Relaxed structures: C2/m AlWO4(20-1) on Fd-3m Ge(110)

2 cells of AlWO4(20-1) on 3 of Ge(110), with [010] along [001]; the film is strained by −0.9% and −4.8% in the plane and +1.0% along its normal. The learned potential PET-MAD placed the film on the substrate, for up to three pairs of terminations. DFT then relaxed up to 6 Å on each side of the interface, with the rest of the substrate held and the rest of the film rigid, and the same atoms of each slab alone.

The interface (28 Al, 66 Ge, 6 H, 112 O and 28 W atoms), relaxed in r2SCAN+rVV10:
240
Lattice="0 5.658 0 -12.0024 0 0 0 0 60.48" pbc="T T F"
H -11.991 1.942 7.399
H -7.991 1.942 7.399
H -3.99 1.942 7.399
H -10.001 5.136 7.396
H -6 5.136 7.396
H -1.999 5.136 7.396
Ge -11.999 2.852 8.641
Ge -7.998 2.852 8.641
Ge -3.997 2.852 8.641
Ge -9.998 4.229 8.641
Ge -5.997 4.229 8.641
Ge -1.997 4.229 8.641
Ge -9.998 0.001 10.613
Ge -5.998 0.001 10.613
Ge -1.997 0.001 10.613
Ge -11.998 1.418 10.612
Ge -7.998 1.418 10.612
Ge -3.997 1.418 10.612
Ge -12.001 2.829 12.615
Ge -8 2.829 12.615
Ge -3.999 2.829 12.615
Ge -9.999 4.246 12.615
Ge -5.999 4.246 12.615
Ge -1.998 4.246 12.615
Ge -10.002 0 14.616
Ge -6.001 0 14.616
Ge -2 0 14.616
Ge -8.002 1.415 14.616
Ge -4.001 1.415 14.616
Ge 0 1.415 14.616
Ge -8.002 2.829 16.616
Ge -4.001 2.829 16.616
Ge 0 2.829 16.616
Ge -10.002 4.244 16.616
Ge -6.001 4.244 16.616
Ge -2 4.244 16.616
Ge -10.002 0 18.616
Ge -6.001 0 18.616
Ge -2 0 18.616
Ge -8.002 1.415 18.616
Ge -4.001 1.415 18.616
Ge 0 1.415 18.616
Ge -8.002 2.829 20.617
Ge -4.001 2.829 20.617
Ge 0 2.829 20.617
Ge -10.002 4.244 20.617
Ge -6.001 4.244 20.617
Ge -2 4.244 20.617
Ge -10.002 0 22.617
Ge -6.001 0 22.617
Ge -2 0 22.617
Ge -8.002 1.415 22.617
Ge -4.001 1.415 22.617
Ge 0 1.415 22.617
Ge -12 2.82 24.619
Ge -8.01 2.804 24.648
Ge -4 2.866 24.591
Ge -10.002 4.206 24.591
Ge -5.999 4.251 24.618
Ge -2.009 4.267 24.647
Ge -11.944 1.298 26.55
Ge -5.943 0.113 26.55
Ge -2.06 0.145 26.591
Ge -8.062 1.266 26.59
Ge -4.007 1.628 26.677
Ge -10.008 5.442 26.677
Ge -0.025 2.868 28.371
Ge -6.026 4.201 28.371
Ge -7.977 2.764 28.49
Ge -1.976 4.305 28.49
Ge -3.995 2.817 28.875
Ge -9.996 4.251 28.875
O -0.933 2.13 29.949
O -6.934 4.938 29.949
O -7.156 2.173 30.158
O -1.154 4.895 30.158
O -11.188 0.733 31.405
O -8.937 0.706 31.4
O -5.187 0.675 31.405
O -2.936 0.703 31.401
W -7.061 0.573 31.508
W -1.06 0.836 31.508
Al -4.095 2.129 31.536
W -1.061 3.35 31.547
O -11.194 3.472 31.502
O -8.928 3.515 31.524
O -5.193 3.595 31.502
O -2.927 3.552 31.524
W -7.062 3.717 31.547
Al -10.096 4.938 31.535
Al -10.027 2.097 31.853
Al -4.026 4.97 31.854
O -7.059 2.112 32.853
O -1.057 4.955 32.853
O -1.043 2.073 33.053
O -7.044 4.994 33.053
O -4.091 2.108 33.398
O -10.092 4.959 33.398
O -10.053 2.103 33.619
O -4.052 4.961 33.619
Al -7.09 2.12 34.751
Al -1.088 4.947 34.751
W -10.065 0.56 34.93
O -11.909 0.689 34.909
O -8.223 0.698 34.885
O -5.908 0.72 34.907
O -2.221 0.711 34.881
W -4.064 0.847 34.929
W -4.064 3.395 34.929
O -11.911 3.54 34.881
O -8.22 3.548 34.858
O -5.909 3.527 34.883
O -2.22 3.519 34.861
W -10.065 3.67 34.927
Al -1.036 2.112 35.015
Al -7.037 4.954 35.015
O -10.085 2.122 36.228
O -4.083 4.951 36.228
O -4.028 2.114 36.414
O -10.03 4.943 36.414
O -7.099 2.12 36.73
O -1.097 4.949 36.73
O -1.051 2.116 36.916
O -7.052 4.945 36.916
Al -10.113 2.123 38.108
Al -4.112 4.952 38.108
W -1.068 0.575 38.227
O -11.222 0.677 38.216
O -8.92 0.737 38.233
O -5.225 0.732 38.214
O -2.91 0.678 38.238
W -7.069 0.827 38.223
W -7.069 3.404 38.227
O -8.912 3.507 38.238
O -5.22 3.507 38.216
O -11.226 3.561 38.214
O -2.918 3.566 38.233
W -1.068 3.656 38.223
Al -4.025 2.118 38.342
Al -10.027 4.947 38.342
O -1.086 2.122 39.535
O -7.087 4.951 39.535
O -7.032 2.114 39.721
O -1.031 4.943 39.721
O -10.103 2.12 40.037
O -4.101 4.949 40.037
O -4.055 2.116 40.222
O -10.056 4.945 40.222
Al -1.115 2.123 41.415
Al -7.116 4.952 41.415
W -4.072 0.575 41.534
O -11.924 0.737 41.54
O -8.229 0.732 41.521
O -5.914 0.678 41.545
O -2.223 0.677 41.523
W -10.073 0.827 41.53
W -10.073 3.404 41.534
O -11.915 3.507 41.545
O -8.224 3.507 41.523
O -5.922 3.566 41.54
O -2.228 3.561 41.521
W -4.072 3.656 41.53
Al -7.029 2.118 41.649
Al -1.028 4.947 41.649
O -4.09 2.122 42.842
O -10.091 4.951 42.842
O -10.036 2.114 43.028
O -4.035 4.943 43.028
O -1.104 2.12 43.344
O -7.105 4.949 43.344
O -7.059 2.116 43.529
O -1.058 4.945 43.529
Al -4.119 2.123 44.722
Al -10.12 4.952 44.722
W -7.076 0.575 44.841
O -11.233 0.732 44.828
O -5.227 0.677 44.83
O -2.925 0.737 44.847
W -1.074 0.827 44.837
W -1.075 3.404 44.841
O -11.229 3.507 44.83
O -8.926 3.566 44.847
O -5.231 3.561 44.828
W -7.076 3.656 44.837
O -8.918 0.678 44.852
O -2.917 3.507 44.852
Al -10.033 2.118 44.956
Al -4.032 4.947 44.956
O -7.094 2.122 46.149
O -1.093 4.951 46.149
O -1.038 2.114 46.335
O -7.039 4.943 46.335
O -4.108 2.12 46.651
O -10.109 4.949 46.651
O -10.063 2.116 46.836
O -4.062 4.945 46.836
W -10.081 0.573 48.119
W -4.081 0.837 48.116
Al -7.123 2.118 48.064
W -4.08 3.402 48.119
W -10.082 3.666 48.116
Al -1.122 4.947 48.064
O -11.932 0.667 48.244
O -8.231 0.68 48.217
O -5.931 0.736 48.239
O -2.23 0.726 48.218
O -5.931 3.496 48.244
O -2.229 3.509 48.217
O -11.932 3.565 48.239
O -8.232 3.554 48.218
Al -1.039 2.117 48.363
Al -7.041 4.946 48.363
O -10.101 2.12 49.443
O -4.099 4.949 49.443
O -4.041 2.117 49.618
O -10.043 4.946 49.618
O -7.124 2.114 50.176
O -1.122 4.943 50.176
O -1.081 2.12 50.286
O -7.082 4.949 50.286
Al -10.133 2.12 51.203
Al -4.132 4.949 51.203
Al -4.061 2.119 51.376
Al -10.062 4.948 51.376
O -11.213 0.694 51.598
O -8.994 0.741 51.65
O -5.208 0.714 51.61
O -2.988 0.669 51.64
O -11.21 3.543 51.61
O -8.989 3.498 51.64
O -5.211 3.523 51.598
O -2.993 3.57 51.65
W -1.098 0.595 51.667
W -7.101 0.8 51.664
W -7.099 3.424 51.667
W -1.099 3.629 51.664
O -1.124 2.116 52.824
O -7.125 4.945 52.824
O -7.031 2.114 53.071
O -1.03 4.942 53.071

The strained slab of C2/m AlWO4(20-1) alone (28 Al, 112 O and 28 W atoms), relaxed in r2SCAN+rVV10:
168
Lattice="0 5.658 0 -12.0024 0 0 0 0 38.4" pbc="T T F"
O -1.42 2.119 7.734
O -7.42 4.948 7.734
O -6.948 2.118 7.91
O -0.948 4.947 7.91
O -11.067 0.742 8.979
O -5.066 0.666 8.987
O -11.068 3.495 8.988
O -5.066 3.571 8.979
W -6.958 0.587 9.092
W -0.956 0.824 9.095
W -0.958 3.416 9.092
W -6.957 3.653 9.095
O -8.846 0.708 9.334
O -2.846 0.699 9.326
Al -3.994 2.118 9.342
O -8.847 3.528 9.327
O -2.845 3.537 9.334
Al -9.995 4.947 9.342
Al -9.954 2.118 9.534
Al -3.953 4.947 9.534
O -6.941 2.121 10.495
O -0.939 4.95 10.495
O -0.937 2.119 10.624
O -6.939 4.948 10.624
O -4.165 2.118 11.124
O -10.166 4.947 11.124
O -10.112 2.116 11.315
O -4.111 4.946 11.315
Al -7.085 2.119 12.348
Al -1.084 4.948 12.348
O -8.231 0.692 12.486
O -2.23 0.716 12.484
O -8.231 3.545 12.484
O -2.23 3.521 12.486
W -10.076 0.572 12.62
O -11.916 0.692 12.599
O -5.917 0.716 12.597
W -4.075 0.831 12.618
Al -1.041 2.118 12.621
W -4.075 3.401 12.62
O -11.918 3.545 12.597
O -5.915 3.521 12.599
W -10.076 3.66 12.618
Al -7.042 4.947 12.621
O -10.088 2.12 13.902
O -4.087 4.949 13.902
O -4.032 2.113 14.089
O -10.033 4.942 14.089
O -7.102 2.119 14.405
O -1.101 4.948 14.405
O -1.054 2.115 14.59
O -7.056 4.944 14.59
Al -10.117 2.122 15.782
Al -4.115 4.951 15.782
W -1.072 0.574 15.902
O -11.225 0.676 15.89
O -8.923 0.736 15.907
O -5.228 0.731 15.888
O -2.914 0.676 15.913
W -7.072 0.826 15.898
W -7.073 3.402 15.902
O -8.915 3.505 15.913
O -5.224 3.505 15.89
O -11.229 3.56 15.888
O -2.922 3.565 15.907
W -1.071 3.655 15.898
Al -4.029 2.117 16.017
Al -10.03 4.946 16.017
O -1.089 2.12 17.209
O -7.091 4.949 17.209
O -7.036 2.113 17.396
O -1.034 4.942 17.396
O -10.106 2.119 17.712
O -4.105 4.948 17.712
O -4.058 2.115 17.897
O -10.06 4.944 17.897
Al -1.118 2.122 19.089
Al -7.119 4.951 19.089
W -4.076 0.574 19.209
O -11.927 0.736 19.214
O -8.232 0.731 19.195
O -5.918 0.676 19.22
O -2.227 0.676 19.197
W -10.076 0.826 19.205
W -10.077 3.402 19.209
O -11.919 3.505 19.22
O -8.228 3.505 19.197
O -5.926 3.565 19.214
O -2.231 3.56 19.195
W -4.075 3.655 19.205
Al -7.033 2.117 19.324
Al -1.032 4.946 19.324
O -4.093 2.12 20.516
O -10.095 4.949 20.516
O -10.04 2.113 20.703
O -4.038 4.942 20.703
O -1.108 2.119 21.018
O -7.109 4.948 21.018
O -7.062 2.115 21.204
O -1.061 4.944 21.204
Al -4.122 2.122 22.396
Al -10.123 4.951 22.396
W -7.08 0.574 22.516
O -11.236 0.731 22.502
O -8.922 0.676 22.527
O -5.231 0.676 22.504
O -2.929 0.736 22.521
W -1.078 0.826 22.512
W -1.078 3.402 22.516
O -11.232 3.505 22.504
O -2.92 3.505 22.527
O -8.93 3.565 22.521
O -5.235 3.56 22.502
W -7.079 3.655 22.512
Al -10.037 2.117 22.631
Al -4.035 4.946 22.631
O -7.097 2.12 23.823
O -1.096 4.949 23.823
O -1.041 2.113 24.009
O -7.043 4.942 24.009
O -4.112 2.119 24.325
O -10.113 4.948 24.325
O -10.066 2.115 24.511
O -4.065 4.944 24.511
Al -7.127 2.117 25.738
Al -1.126 4.946 25.738
W -10.085 0.572 25.793
W -4.084 0.836 25.79
W -4.084 3.401 25.793
W -10.086 3.665 25.79
O -11.936 0.666 25.918
O -8.234 0.679 25.891
O -5.934 0.735 25.913
O -2.234 0.724 25.892
O -5.935 3.495 25.918
O -2.233 3.508 25.891
O -11.935 3.563 25.913
O -8.235 3.553 25.892
Al -1.043 2.116 26.038
Al -7.044 4.945 26.038
O -10.104 2.118 27.117
O -4.103 4.947 27.117
O -4.045 2.116 27.293
O -10.046 4.945 27.293
O -7.127 2.113 27.85
O -1.126 4.942 27.85
O -1.084 2.119 27.961
O -7.086 4.948 27.961
Al -10.137 2.119 28.878
Al -4.136 4.948 28.878
Al -4.064 2.118 29.05
Al -10.066 4.947 29.05
W -1.101 0.593 29.341
O -11.216 0.693 29.273
O -8.997 0.74 29.324
O -5.212 0.713 29.284
O -2.992 0.667 29.315
W -7.104 0.799 29.338
W -7.102 3.422 29.341
O -11.213 3.542 29.284
O -8.993 3.496 29.315
O -5.215 3.522 29.273
O -2.996 3.569 29.324
W -1.103 3.628 29.338
O -1.127 2.115 30.498
O -7.129 4.944 30.498
O -7.034 2.112 30.745
O -1.033 4.941 30.745
